Relaxed point defects in KGeAc3Te3 (R3m)

Each is one defect in a periodic cell, named by the atoms that it adds and removes. Nearby atoms may have rearranged, and its site needn't be the most stable one. Unless it was free, the lattice is the bulk crystal's, which may come from another functional.

One Te vacancy (Ac18Ge6K6Te17, charge +2), relaxed in r2SCAN+rVV10:
47
Lattice="4.7426 8.2144 0 11.8565 -4.1072 0 2.3713 -1.3691 -15.847" pbc="T T T"
K 11.858 -1.37 -15.784
K 16.593 -1.354 -15.818
K 14.248 2.726 -15.801
Te 14.282 -2.785 -13.695
Te 9.416 -2.748 -13.694
Te 7.093 1.378 -13.7
Te 11.833 1.441 -13.695
Te 16.676 1.351 -13.687
Ac 11.877 -4.103 -11.799
Ac 9.484 0.001 -11.79
Ac 14.207 0.002 -11.81
Ac 4.752 0.114 -11.654
Ac 7.017 4.043 -11.652
Ac 11.979 4.044 -11.648
Ge 7.104 -1.371 -9.931
Ge 11.865 -1.372 -9.926
Ge 4.74 2.737 -9.894
Ge 14.237 2.728 -9.902
Ge 9.484 2.753 -9.937
Ge 7.123 6.833 -9.941
Ac 9.493 5.474 -8.356
Ac 9.516 -2.727 -8.347
Ac 14.198 -2.737 -8.341
Ac 11.865 1.342 -8.344
Ac 7.144 1.359 -8.319
Ac 16.6 1.387 -8.334
Te 11.854 -4.104 -6.081
Te 4.725 0.015 -6.106
Te 9.492 0.001 -6.095
Te 14.229 0 -6.094
Te 7.115 4.111 -6.09
Te 11.867 4.098 -6.118
Ac 7.099 -1.381 -4.159
Ac 11.86 -1.361 -4.107
Ac 4.742 2.745 -4.128
Ac 14.221 2.738 -4.116
Ac 9.506 2.751 -4.134
Ac 7.116 6.847 -4.12
Te 9.464 -2.719 -2.324
Te 2.378 1.363 -2.278
Te 7.131 1.356 -2.339
Te 11.855 1.372 -2.297
Te 4.751 5.483 -2.282
Te 9.483 5.484 -2.288
K 11.726 -4.032 -0.07
K 4.861 0.069 -0.056
K 7.107 3.969 -0.061

One Te vacancy (Ac18Ge6K6Te17, charge -2), relaxed in r2SCAN+rVV10:
47
Lattice="4.7426 8.2144 0 11.8565 -4.1072 0 2.3713 -1.3691 -15.847" pbc="T T T"
K 7.122 -1.356 -15.829
K 11.863 -1.355 -15.83
K 16.598 -1.359 -15.828
K 9.479 2.718 -15.812
K 14.223 2.726 -15.799
K 18.95 2.739 -15.814
Te 9.491 -2.733 -13.72
Te 14.229 -2.743 -13.714
Te 7.11 1.362 -13.706
Te 11.851 1.367 -13.704
Te 16.593 1.365 -13.705
Te 9.495 5.472 -13.718
Ac 11.846 -4.105 -11.752
Ac 7.103 4.115 -11.754
Ac 11.853 4.113 -11.752
Ac 4.731 0.002 -11.746
Ac 9.47 0.004 -11.741
Ac 14.217 0.003 -11.749
Ge 7.121 -1.384 -9.891
Ge 11.862 -1.377 -9.898
Ge 4.75 2.739 -9.922
Ge 9.501 2.74 -9.925
Ge 14.23 2.733 -9.926
Ge 7.114 6.836 -9.904
Ac 9.495 -2.739 -8.307
Ac 14.231 -2.727 -8.329
Ac 7.118 1.387 -8.335
Ac 11.841 1.373 -8.324
Ac 16.584 1.374 -8.325
Ac 9.48 5.475 -8.311
Te 4.766 0.047 -6.161
Te 11.953 -4.157 -6.072
Te 9.429 0.031 -6.071
Te 14.201 -0.008 -6.084
Te 7.059 4.091 -6.13
Te 11.918 4.064 -6.116
Ac 7.01 -1.426 -4.152
Ac 14.279 2.744 -4.153
Ac 9.485 2.838 -4.152
Ac 11.82 -1.384 -4.134
Ac 4.743 2.717 -4.118
Ac 7.292 6.785 -4.104
Te 9.404 -2.728 -2.292
Te 2.327 1.362 -2.3
Te 7.114 1.388 -2.309
Te 11.847 1.421 -2.331
Te 4.797 5.492 -2.295

One Te vacancy (Ac18Ge6K6Te17, charge -1, atomic moments summing to 0.2 μB), relaxed in r2SCAN+rVV10:
47
Lattice="4.7426 8.2144 0 11.8565 -4.1072 0 2.3713 -1.3691 -15.847" pbc="T T T"
K 11.861 -1.367 -15.811
K 7.115 -1.34 -15.8
K 4.743 2.745 -15.818
K 9.46 2.717 -15.792
K 14.246 2.722 -15.777
K 18.956 2.74 -15.809
Te 9.485 -2.733 -13.712
Te 14.23 -2.744 -13.713
Te 7.107 1.369 -13.693
Te 11.851 1.37 -13.709
Te 16.604 1.362 -13.701
Te 9.487 5.473 -13.71
Ac 11.853 -4.107 -11.763
Ac 4.731 0.002 -11.756
Ac 9.48 0.002 -11.753
Ac 14.224 0 -11.763
Ac 7.11 4.116 -11.754
Ac 11.859 4.11 -11.763
Ge 7.117 -1.381 -9.897
Ge 11.861 -1.375 -9.904
Ge 4.741 2.739 -9.915
Ge 9.498 2.738 -9.911
Ge 14.231 2.736 -9.93
Ge 7.112 6.84 -9.891
Ac 7.121 1.38 -8.352
Ac 9.494 -2.742 -8.326
Ac 14.228 -2.728 -8.343
Ac 11.856 1.371 -8.34
Ac 16.589 1.369 -8.342
Ac 9.488 5.474 -8.329
Te 11.927 -4.153 -6.063
Te 9.442 0.027 -6.076
Te 14.205 -0.004 -6.077
Te 4.759 0.053 -6.142
Te 7.059 4.087 -6.129
Te 11.909 4.071 -6.113
Ac 7.017 -1.412 -4.153
Ac 11.83 -1.377 -4.124
Ac 4.741 2.734 -4.122
Ac 14.255 2.743 -4.14
Ac 9.473 2.831 -4.147
Ac 7.273 6.781 -4.117
Te 9.416 -2.723 -2.302
Te 2.352 1.347 -2.312
Te 7.11 1.378 -2.314
Te 11.834 1.41 -2.325
Te 4.8 5.494 -2.308

One Ge vacancy (Ac18Ge5K6Te18, charge +2), relaxed in r2SCAN+rVV10:
47
Lattice="4.7426 8.2144 0 11.8565 -4.1072 0 2.3713 -1.3691 -15.847" pbc="T T T"
K 2.368 -1.362 -15.806
K 11.877 -1.371 -15.807
K 16.563 -1.358 -15.812
K 14.239 2.714 -15.813
K 9.515 2.765 -15.841
Te 7.132 1.35 -13.759
Te 9.456 -2.729 -13.728
Te 11.854 1.376 -13.69
Te 14.231 -2.789 -13.607
Te 16.641 1.381 -13.627
Te 9.452 5.494 -13.645
Ac 11.739 -4.049 -11.823
Ac 4.855 0.038 -11.82
Ac 9.52 -0.005 -11.794
Ac 14.229 0.004 -11.806
Ac 7.134 3.995 -11.824
Ac 11.842 4.11 -11.796
Ge 7.078 -1.367 -9.904
Ge 11.866 -1.394 -9.901
Ge 4.742 2.739 -9.902
Ge 14.267 2.737 -9.897
Ge 9.475 2.761 -9.905
Ac 11.856 1.368 -8.357
Ac 9.493 -2.737 -8.333
Ac 14.229 -2.675 -8.348
Ac 16.542 1.334 -8.333
Ac 7.125 1.362 -8.318
Ac 9.56 5.431 -8.327
Te 11.853 -4.109 -6.117
Te 4.731 0 -6.118
Te 9.494 0.005 -6.098
Te 14.239 -0.013 -6.111
Te 7.107 4.116 -6.118
Te 11.84 4.111 -6.101
Ac 7.113 -1.358 -4.115
Ac 11.851 -1.374 -4.107
Ac 4.755 2.733 -4.099
Ac 9.476 2.734 -4.109
Ac 14.228 2.743 -4.104
Ac 7.109 6.843 -4.132
Te 9.478 -2.738 -2.293
Te 2.367 1.368 -2.31
Te 7.118 1.363 -2.282
Te 11.85 1.368 -2.301
Te 4.741 5.48 -2.302
Te 9.488 5.477 -2.319
K 4.712 -0.036 -0.014

One Ge vacancy (Ac18Ge5K6Te18, charge +3, atomic moments summing to 0.2 μB), relaxed in r2SCAN+rVV10:
47
Lattice="4.7426 8.2144 0 11.8565 -4.1072 0 2.3713 -1.3691 -15.847" pbc="T T T"
K 14.22 -5.465 -15.807
K 11.885 -1.369 -15.804
K 16.551 -1.357 -15.809
K 14.243 2.708 -15.807
Te 7.161 1.337 -13.792
Te 9.422 -2.704 -13.749
Te 11.854 1.375 -13.687
Te 14.231 -2.807 -13.579
Te 16.659 1.386 -13.61
Te 9.432 5.503 -13.631
Ac 11.672 -4.02 -11.884
Ac 4.91 0.06 -11.869
Ac 7.132 3.939 -11.878
Ac 9.532 -0.004 -11.794
Ac 14.231 0.008 -11.815
Ac 11.83 4.105 -11.803
Ge 7.072 -1.365 -9.909
Ge 11.875 -1.404 -9.904
Ge 4.739 2.743 -9.899
Ge 14.274 2.739 -9.897
Ge 9.462 2.773 -9.906
Ac 11.847 1.368 -8.372
Ac 9.5 -2.737 -8.33
Ac 14.227 -2.62 -8.318
Ac 16.487 1.308 -8.302
Ac 7.121 1.359 -8.307
Ac 9.629 5.397 -8.282
Te 11.875 -4.121 -6.129
Te 4.71 -0.01 -6.127
Te 9.492 0.004 -6.101
Te 14.224 -0.002 -6.102
Te 7.107 4.14 -6.131
Te 11.867 4.093 -6.091
Ac 7.115 -1.358 -4.109
Ac 11.837 -1.38 -4.093
Ac 4.758 2.732 -4.087
Ac 9.475 2.731 -4.104
Ac 14.24 2.75 -4.08
Ac 7.109 6.845 -4.094
Te 9.473 -2.734 -2.292
Te 2.369 1.382 -2.305
Te 7.115 1.364 -2.29
Te 11.858 1.369 -2.308
Te 4.74 5.47 -2.291
Te 9.496 5.472 -2.316
K 4.694 -0.042 -0.03
K 7.164 4.142 -0.004

One K vacancy (Ac18Ge6K5Te18, charge -1), relaxed in r2SCAN+rVV10:
47
Lattice="4.7426 8.2144 0 11.8565 -4.1072 0 2.3713 -1.3691 -15.847" pbc="T T T"
K 7.047 -1.372 -15.788
K 11.888 -1.423 -15.788
K 4.745 2.743 -15.788
K 14.297 2.739 -15.788
K 9.455 2.799 -15.787
Te 9.479 -2.732 -13.698
Te 14.236 -2.745 -13.669
Te 7.121 1.365 -13.688
Te 11.856 1.37 -13.716
Te 16.611 1.37 -13.669
Te 9.481 5.481 -13.657
Ac 11.881 -4.113 -11.797
Ac 4.734 -0.006 -11.791
Ac 9.5 0.001 -11.777
Ac 14.242 -0.005 -11.793
Ac 7.121 4.124 -11.791
Ac 11.854 4.107 -11.784
Ge 7.126 -1.37 -9.899
Ge 11.85 -1.364 -9.891
Ge 4.745 2.737 -9.884
Ge 9.49 2.727 -9.9
Ge 14.227 2.742 -9.892
Ge 7.116 6.847 -9.884
Ac 9.495 -2.74 -8.36
Ac 14.233 -2.734 -8.364
Ac 7.123 1.369 -8.371
Ac 11.868 1.371 -8.36
Ac 16.605 1.371 -8.362
Ac 9.5 5.473 -8.375
Te 11.855 -4.106 -6.09
Te 4.736 -0.011 -6.103
Te 9.488 0.008 -6.091
Te 14.213 0.009 -6.094
Te 7.132 4.118 -6.098
Te 11.853 4.105 -6.091
Ac 7.12 -1.368 -4.139
Ac 11.861 -1.381 -4.11
Ac 4.735 2.747 -4.143
Ac 9.487 2.742 -4.132
Ac 14.239 2.746 -4.11
Ac 7.1 6.859 -4.104
Te 9.478 -2.731 -2.331
Te 2.379 1.381 -2.32
Te 7.114 1.373 -2.308
Te 11.853 1.372 -2.306
Te 4.739 5.472 -2.325
Te 9.494 5.476 -2.305

One Ac vacancy (Ac17Ge6K6Te18, charge -3), relaxed in r2SCAN+rVV10:
47
Lattice="4.7426 8.2144 0 11.8565 -4.1072 0 2.3713 -1.3691 -15.847" pbc="T T T"
K 11.871 -1.362 -15.831
K 14.232 2.721 -15.841
Te 9.482 -2.732 -13.713
Te 14.22 -2.746 -13.708
Te 7.119 1.366 -13.705
Te 11.851 1.372 -13.709
Te 16.607 1.373 -13.705
Te 9.476 5.48 -13.685
Ac 11.853 -4.104 -11.767
Ac 4.747 0.01 -11.762
Ac 9.482 0.005 -11.762
Ac 14.235 -0.001 -11.76
Ac 7.11 4.102 -11.759
Ac 11.854 4.112 -11.753
Ge 7.104 -1.372 -9.909
Ge 11.863 -1.364 -9.914
Ge 4.725 2.746 -9.915
Ge 9.491 2.744 -9.907
Ge 14.227 2.732 -9.91
Ge 7.108 6.849 -9.919
Ac 14.238 -2.763 -8.302
Ac 9.503 -2.735 -8.334
Ac 7.096 1.382 -8.294
Ac 11.853 1.372 -8.346
Ac 16.631 1.381 -8.303
Ac 9.465 5.497 -8.296
Te 11.797 -4.08 -6.146
Te 4.765 0.036 -6.112
Te 9.495 0.001 -6.06
Te 14.222 0.01 -6.108
Te 7.093 4.073 -6.118
Te 11.86 4.102 -6.09
Ac 11.916 -1.458 -4.107
Ac 6.997 -1.361 -4.12
Ac 14.34 2.73 -4.092
Ac 4.724 2.754 -4.072
Ac 9.424 2.839 -4.123
Te 11.832 1.374 -2.376
Te 9.47 -2.716 -2.309
Te 2.373 1.418 -2.297
Te 7.128 1.363 -2.27
Te 4.696 5.454 -2.282
Te 9.585 5.425 -2.247
K 4.793 8.188 -0.058
K 4.68 -0.023 -0.041
K 2.376 4.097 -0.034
K 7.109 4.17 -0.038

One interstitial Te atom (Ac18Ge6K6Te19, charge -2), loosely relaxed in r2SCAN+rVV10:
49
Lattice="4.7426 8.2144 0 11.8565 -4.1072 0 2.3713 -1.3691 -15.847" pbc="T T T"
K 7.079 -1.37 -15.823
K 11.842 -1.376 -15.027
Te 7.128 1.365 -13.72
Te 16.585 1.367 -13.718
Te 9.477 5.473 -13.72
Te 9.363 -2.813 -13.607
Te 14.345 -2.8 -13.624
Te 11.852 1.5 -13.608
Ac 11.853 -4.132 -11.753
Ac 4.808 -0.037 -11.767
Ac 7.115 4.106 -11.807
Ac 9.467 0.007 -11.75
Ac 14.246 0.016 -11.746
Ac 11.796 4.139 -11.688
Ge 11.855 -1.369 -9.958
Ge 7.115 6.817 -9.957
Ge 7.118 -1.361 -9.895
Ge 4.779 2.745 -9.947
Ge 9.439 2.748 -9.925
Ge 14.227 2.74 -9.867
Ac 14.275 -2.762 -8.442
Ac 11.806 1.379 -8.37
Ac 16.63 1.356 -8.381
Ac 9.501 -2.713 -8.34
Ac 7.118 1.378 -8.34
Ac 9.478 5.479 -8.35
Te 14.085 -0.109 -6.323
Te 12.038 -4.013 -6.226
Te 9.454 0.012 -6.214
Te 4.782 -0.029 -6.144
Te 7.146 4.109 -6.12
Te 11.757 4.168 -6.137
Ac 14.33 2.706 -4.624
Ac 4.597 2.808 -4.35
Ac 7.154 6.859 -4.155
Ac 11.769 -1.319 -3.998
Ac 9.495 2.646 -3.963
Ac 7.195 -1.325 -3.941
Te 9.532 -3.285 -2.485
Te 12.393 1.578 -2.49
Te 4.757 5.498 -2.502
Te 2.351 1.358 -2.327
Te 6.583 1.644 -2.34
Te 9.487 0.017 -2.197
Te 9.468 5.482 -2.244
K 2.425 4.116 -0.047
K 7.075 4.132 -0.012
K 11.872 4.07 -0.024
K 16.582 4.071 -0.039

One interstitial Te atom (Ac18Ge6K6Te19, charge -1, atomic moments summing to 0.6 μB), loosely relaxed in r2SCAN+rVV10:
49
Lattice="4.7426 8.2144 0 11.8565 -4.1072 0 2.3713 -1.3691 -15.847" pbc="T T T"
K 7.066 -1.375 -15.813
K 14.18 2.751 -15.78
K 11.725 -1.344 -15.057
Te 7.12 1.367 -13.73
Te 16.571 1.375 -13.717
Te 9.459 5.479 -13.722
Te 9.331 -2.803 -13.576
Te 14.284 -2.775 -13.649
Te 11.823 1.499 -13.595
Ac 11.84 -4.126 -11.754
Ac 4.782 -0.021 -11.79
Ac 14.229 0.015 -11.755
Ac 7.103 4.103 -11.814
Ac 9.446 0.015 -11.734
Ac 11.769 4.137 -11.677
Ge 4.765 2.743 -9.954
Ge 7.114 6.824 -9.963
Ge 7.093 -1.357 -9.889
Ge 11.851 -1.37 -9.937
Ge 9.428 2.748 -9.905
Ge 14.226 2.734 -9.86
Ac 14.279 -2.766 -8.451
Ac 9.483 -2.718 -8.36
Ac 16.644 1.349 -8.404
Ac 11.811 1.381 -8.377
Ac 9.462 5.485 -8.351
Ac 7.097 1.378 -8.348
Te 14.155 -0.108 -6.307
Te 12.033 -4.056 -6.245
Te 9.469 0.009 -6.226
Te 4.785 -0.026 -6.112
Te 7.144 4.092 -6.104
Te 11.757 4.172 -6.126
Ac 14.342 2.704 -4.638
Ac 4.655 2.781 -4.277
Ac 11.881 -1.388 -4.176
Ac 7.167 6.831 -4.155
Ac 7.227 -1.308 -3.983
Ac 9.501 2.643 -4.002
Te 9.423 -3.257 -2.45
Te 4.724 5.51 -2.486
Te 12.329 1.706 -2.441
Te 2.349 1.358 -2.339
Te 6.733 1.562 -2.302
Te 9.5 5.48 -2.284
Te 9.816 -0.086 -2.221
K 2.383 4.117 -0.019
K 7.074 4.149 -0.001
K 16.564 4.092 -0.021

One interstitial Ge atom (Ac18Ge7K6Te18, charge +2), relaxed in r2SCAN+rVV10:
49
Lattice="4.7426 8.2144 0 11.8565 -4.1072 0 2.3713 -1.3691 -15.847" pbc="T T T"
K 2.405 -1.37 -15.754
K 7.026 -1.408 -15.829
K 16.506 -1.338 -15.834
K 9.475 2.827 -15.83
Te 9.497 -2.875 -13.834
Te 6.988 1.432 -13.816
Te 11.98 1.429 -13.849
Te 16.608 1.367 -13.687
Te 14.196 -2.726 -13.634
Te 9.504 5.459 -13.564
Ac 9.497 0.007 -12.4
Ac 11.826 -4.144 -11.789
Ac 4.719 0.044 -11.778
Ac 14.237 0.037 -11.794
Ac 7.067 4.085 -11.782
Ac 11.952 4.051 -11.81
Ge 7.249 -1.297 -9.962
Ge 11.701 -1.278 -9.994
Ge 9.48 2.569 -9.987
Ge 4.673 2.745 -9.869
Ge 14.248 2.729 -9.881
Ge 7.169 6.83 -9.858
Ge 9.474 -0.003 -9.351
Ac 14.194 -2.73 -8.317
Ac 16.619 1.368 -8.308
Ac 9.534 5.463 -8.329
Ac 9.503 -2.839 -8.209
Ac 7.004 1.429 -8.23
Ac 11.952 1.405 -8.223
Te 4.706 -0.013 -6.066
Te 7.133 4.127 -6.052
Te 11.878 -4.128 -6.037
Te 14.254 -0.007 -6.047
Te 11.841 4.112 -6.021
Te 9.465 0.008 -5.914
Ac 11.847 -1.365 -4.075
Ac 4.745 2.732 -4.057
Ac 14.242 2.729 -4.064
Ac 7.123 -1.353 -4.039
Ac 9.47 2.722 -4.032
Ac 7.118 6.84 -4.049
Te 9.511 -2.76 -2.265
Te 2.363 1.373 -2.263
Te 11.874 1.368 -2.273
Te 7.083 1.379 -2.21
Te 4.74 5.471 -2.249
Te 9.49 5.476 -2.247
K 11.95 4.057 -0.07
K 9.55 -0.05 -0.022

One interstitial Ge atom (Ac18Ge7K6Te18, charge +4), loosely relaxed in r2SCAN+rVV10:
49
Lattice="4.7426 8.2144 0 11.8565 -4.1072 0 2.3713 -1.3691 -15.847" pbc="T T T"
K 2.418 -1.37 -15.75
K 7.012 -1.423 -15.829
K 9.479 2.852 -15.835
Te 12.009 1.442 -13.853
Te 9.504 -2.903 -13.828
Te 6.958 1.449 -13.813
Te 16.606 1.365 -13.686
Te 14.179 -2.716 -13.607
Te 9.536 5.438 -13.457
Ac 9.495 0.009 -12.542
Ac 11.835 -4.174 -11.805
Ac 14.253 0.047 -11.817
Ac 4.69 0.065 -11.772
Ac 11.998 4.026 -11.816
Ac 7.03 4.084 -11.785
Ge 7.302 -1.262 -9.92
Ge 11.641 -1.251 -9.927
Ge 9.471 2.513 -9.92
Ge 14.267 2.714 -9.881
Ge 4.643 2.755 -9.868
Ge 7.166 6.832 -9.859
Ge 9.462 -0.007 -9.47
Ac 14.214 -2.755 -8.285
Ac 16.632 1.366 -8.288
Ac 9.485 5.494 -8.293
Ac 9.514 -2.929 -8.182
Ac 12.02 1.434 -8.196
Ac 6.923 1.483 -8.208
Te 4.713 -0.027 -6.066
Te 14.262 -0.022 -6.057
Te 7.138 4.144 -6.062
Te 11.886 -4.129 -6.044
Te 9.469 0.013 -6.025
Te 11.824 4.129 -6.042
Ac 11.86 -1.368 -4.081
Ac 7.125 -1.347 -4.024
Ac 4.748 2.735 -4.028
Ac 9.458 2.73 -4.028
Ac 14.241 2.726 -4.05
Ac 7.118 6.844 -4.017
Te 9.519 -2.751 -2.283
Te 2.366 1.38 -2.258
Te 11.855 1.364 -2.295
Te 9.502 5.477 -2.251
Te 7.097 1.377 -2.204
Te 4.735 5.475 -2.246
K 11.965 4.054 -0.105
K 9.56 -0.06 -0.041
K 14.112 0.033 -0.007

One interstitial Ge atom (Ac18Ge7K6Te18, charge -2), loosely relaxed in r2SCAN+rVV10:
49
Lattice="4.7426 8.2144 0 11.8565 -4.1072 0 2.3713 -1.3691 -15.847" pbc="T T T"
K 11.87 -1.375 -15.818
Te 9.482 -2.749 -13.767
Te 7.101 1.374 -13.769
Te 11.862 1.376 -13.777
Te 16.612 1.384 -13.765
Te 14.226 -2.752 -13.733
Te 9.468 5.494 -13.733
Ac 11.821 -4.095 -11.783
Ac 4.758 0.028 -11.773
Ac 9.478 0.002 -11.844
Ac 14.229 0.014 -11.821
Ac 7.1 4.092 -11.787
Ac 11.848 4.111 -11.823
Ge 7.129 -1.374 -9.991
Ge 11.822 -1.325 -10.002
Ge 4.775 2.732 -9.991
Ge 9.496 2.721 -10.004
Ge 14.205 2.761 -9.964
Ge 7.093 6.852 -10.025
Ac 9.478 -2.729 -8.399
Ac 7.148 1.356 -8.414
Ac 11.842 1.375 -8.405
Ac 14.209 -2.499 -8.337
Ac 16.45 1.288 -8.292
Ac 9.631 5.392 -8.318
Ge 7.102 6.943 -7.593
Te 11.589 -3.995 -6.082
Te 9.519 0.007 -6.121
Te 5.03 0.089 -6.108
Te 7.135 3.838 -6.098
Te 11.862 4.061 -6.082
Te 14.182 0.022 -6.037
Ac 7.129 6.841 -4.586
Ac 7.145 -1.367 -4.129
Ac 11.82 -1.394 -4.128
Ac 4.806 2.687 -4.123
Ac 9.461 2.711 -4.126
Ac 14.234 2.755 -4.081
Te 2.373 1.254 -2.439
Te 4.852 5.511 -2.423
Te 9.403 5.529 -2.434
Te 11.84 1.357 -2.279
Te 9.478 -2.721 -2.234
Te 7.133 1.339 -2.218
K 0.033 -0.005 -0.014
K 4.709 -0.03 -0.022
K 2.376 4.089 -0.032
K 7.117 4.149 -0.022
K 11.839 4.11 -0.017

One interstitial Ge atom (Ac18Ge7K6Te18, charge +3, atomic moments summing to 0.5 μB), relaxed in r2SCAN+rVV10:
49
Lattice="4.7426 8.2144 0 11.8565 -4.1072 0 2.3713 -1.3691 -15.847" pbc="T T T"
K 7.016 -1.418 -15.831
K 16.492 -1.332 -15.844
K 9.477 2.841 -15.834
K 2.414 -1.368 -15.749
Te 11.998 1.434 -13.853
Te 9.501 -2.89 -13.833
Te 6.971 1.443 -13.821
Te 16.606 1.369 -13.679
Te 14.189 -2.721 -13.617
Te 9.518 5.447 -13.51
Ac 9.492 0.01 -12.474
Ac 11.831 -4.153 -11.793
Ac 14.244 0.039 -11.8
Ac 4.708 0.055 -11.775
Ac 11.974 4.039 -11.814
Ac 7.05 4.081 -11.781
Ge 11.673 -1.267 -9.952
Ge 9.476 2.541 -9.954
Ge 7.276 -1.277 -9.94
Ge 4.659 2.749 -9.864
Ge 14.255 2.723 -9.879
Ge 7.172 6.83 -9.855
Ge 9.468 -0.008 -9.434
Ac 14.203 -2.742 -8.296
Ac 16.625 1.368 -8.296
Ac 9.516 5.477 -8.307
Ac 9.506 -2.882 -8.196
Ac 11.982 1.418 -8.21
Ac 6.968 1.454 -8.219
Te 4.71 -0.018 -6.064
Te 14.257 -0.012 -6.05
Te 7.136 4.136 -6.057
Te 11.879 -4.129 -6.04
Te 9.464 0.01 -5.965
Te 11.832 4.116 -6.028
Ac 11.854 -1.367 -4.083
Ac 14.241 2.729 -4.059
Ac 7.122 -1.353 -4.031
Ac 4.748 2.735 -4.046
Ac 9.463 2.728 -4.031
Ac 7.117 6.843 -4.035
Te 9.517 -2.755 -2.275
Te 2.366 1.379 -2.262
Te 11.864 1.365 -2.287
Te 7.09 1.376 -2.206
Te 4.737 5.473 -2.249
Te 9.493 5.476 -2.249
K 11.961 4.055 -0.088
K 9.559 -0.058 -0.034

One interstitial Ge atom (Ac18Ge7K6Te18, charge -1, atomic moments summing to 0.5 μB), loosely relaxed in r2SCAN+rVV10:
49
Lattice="4.7426 8.2144 0 11.8565 -4.1072 0 2.3713 -1.3691 -15.847" pbc="T T T"
K 11.868 -1.371 -15.817
Te 9.479 -2.749 -13.766
Te 7.103 1.371 -13.773
Te 11.85 1.379 -13.775
Te 14.23 -2.751 -13.731
Te 16.617 1.39 -13.741
Te 9.463 5.49 -13.725
Ac 9.476 -0.003 -11.855
Ac 11.821 -4.077 -11.806
Ac 4.769 0.026 -11.785
Ac 14.223 0.02 -11.848
Ac 7.108 4.074 -11.812
Ac 11.85 4.108 -11.837
Ge 7.119 -1.384 -9.995
Ge 11.804 -1.327 -10.008
Ge 9.491 2.705 -10.002
Ge 14.212 2.739 -9.958
Ge 4.766 2.755 -9.987
Ge 7.127 6.879 -10.021
Ac 9.478 -2.728 -8.408
Ac 14.174 -2.475 -8.352
Ac 7.133 1.343 -8.426
Ac 11.834 1.379 -8.412
Ac 16.475 1.292 -8.333
Ac 9.639 5.348 -8.334
Ge 7.162 6.974 -7.602
Te 11.607 -3.975 -6.08
Te 9.507 -0.009 -6.121
Te 4.997 0.074 -6.099
Te 7.125 3.823 -6.088
Te 11.869 4.059 -6.079
Te 14.198 0.047 -6.036
Ac 7.119 6.83 -4.551
Ac 7.137 -1.374 -4.115
Ac 11.825 -1.378 -4.111
Ac 4.786 2.69 -4.103
Ac 9.471 2.705 -4.116
Ac 14.239 2.766 -4.065
Te 2.365 1.251 -2.427
Te 4.843 5.506 -2.409
Te 9.405 5.518 -2.431
Te 11.852 1.364 -2.272
Te 9.482 -2.719 -2.233
Te 7.135 1.336 -2.235
K 0.032 -0.004 -0.007
K 4.705 -0.033 -0.022
K 2.379 4.093 -0.024
K 7.117 4.146 -0.022
K 11.837 4.111 -0.008

One interstitial K atom (Ac18Ge6K7Te18, charge +1), loosely relaxed in r2SCAN+rVV10:
49
Lattice="4.7426 8.2144 0 11.8565 -4.1072 0 2.3713 -1.3691 -15.847" pbc="T T T"
K 6.733 -1.52 -15.839
K 14.239 2.721 -15.806
K 18.923 2.732 -15.765
K 4.767 2.759 -15.786
K 9.45 3.124 -15.839
K 9.516 -0.033 -15.258
Te 9.476 -2.794 -13.653
Te 7.094 1.377 -13.656
Te 11.893 1.392 -13.655
Te 16.59 1.362 -13.663
Te 14.306 -2.776 -13.608
Te 9.428 5.501 -13.563
Ac 11.88 -4.122 -11.732
Ac 4.764 0.003 -11.671
Ac 14.248 -0.01 -11.726
Ac 7.081 4.107 -11.701
Ac 11.846 4.11 -11.7
Ac 9.493 -0.004 -11.601
Ge 11.863 -1.377 -9.866
Ge 14.228 2.737 -9.883
Ge 7.108 6.839 -9.852
Ge 7.119 -1.374 -9.833
Ge 4.739 2.736 -9.844
Ge 9.473 2.734 -9.849
Ac 9.508 -2.755 -8.327
Ac 14.231 -2.746 -8.325
Ac 7.112 1.377 -8.302
Ac 11.871 1.368 -8.34
Ac 16.594 1.376 -8.328
Ac 9.477 5.477 -8.319
Te 11.852 -4.107 -6.087
Te 4.729 0.003 -6.089
Te 9.488 0 -6.108
Te 14.195 0.013 -6.104
Te 7.1 4.122 -6.087
Te 11.874 4.096 -6.128
Ac 7.116 -1.407 -4.205
Ac 11.838 -1.364 -4.157
Ac 14.229 2.743 -4.15
Ac 4.686 2.767 -4.186
Ac 9.521 2.759 -4.205
Ac 7.107 6.856 -4.155
Te 7.106 1.376 -2.542
Te 9.468 -2.744 -2.324
Te 2.338 1.384 -2.313
Te 11.863 1.383 -2.329
Te 4.733 5.488 -2.317
Te 9.495 5.475 -2.329
K 9.893 -0.22 -0.004

One interstitial Ac atom (Ac19Ge6K6Te18, charge +3), loosely relaxed in r2SCAN+rVV10:
49
Lattice="4.7426 8.2144 0 11.8565 -4.1072 0 2.3713 -1.3691 -15.847" pbc="T T T"
K 18.902 2.726 -15.753
K 4.759 2.781 -15.812
Ac 9.563 -0.066 -15.135
Te 9.474 -2.806 -13.728
Te 7.164 1.336 -13.748
Te 11.887 1.394 -13.725
Te 16.573 1.366 -13.654
Te 14.353 -2.795 -13.558
Te 9.428 5.494 -13.508
Ac 11.901 -4.131 -11.721
Ac 14.274 -0.028 -11.71
Ac 7.069 4.123 -11.688
Ac 4.772 -0.014 -11.634
Ac 11.819 4.126 -11.644
Ac 9.489 -0.002 -11.417
Ge 11.868 -1.375 -9.854
Ge 4.744 2.734 -9.858
Ge 14.224 2.742 -9.903
Ge 7.11 6.833 -9.862
Ge 7.122 -1.385 -9.808
Ge 9.477 2.743 -9.833
Ac 9.519 -2.774 -8.283
Ac 14.242 -2.756 -8.302
Ac 7.093 1.392 -8.258
Ac 11.891 1.373 -8.298
Ac 16.596 1.376 -8.311
Ac 9.452 5.491 -8.27
Te 11.865 -4.109 -6.113
Te 4.728 0.019 -6.071
Te 9.466 0.015 -6.116
Te 14.207 0.005 -6.129
Te 7.081 4.12 -6.072
Te 11.855 4.11 -6.133
Ac 7.117 -1.405 -4.205
Ac 11.821 -1.359 -4.2
Ac 14.234 2.746 -4.188
Ac 4.656 2.787 -4.172
Ac 9.516 2.766 -4.211
Ac 7.093 6.865 -4.157
Te 7.087 1.391 -2.456
Te 9.464 -2.759 -2.365
Te 11.867 1.394 -2.383
Te 2.296 1.408 -2.337
Te 4.702 5.508 -2.336
Te 9.502 5.479 -2.344
K 10.136 -0.363 -0.105
K 4.166 -0.202 -0.072
K 11.903 4.058 -0.053
K 7.043 4.68 -0.075
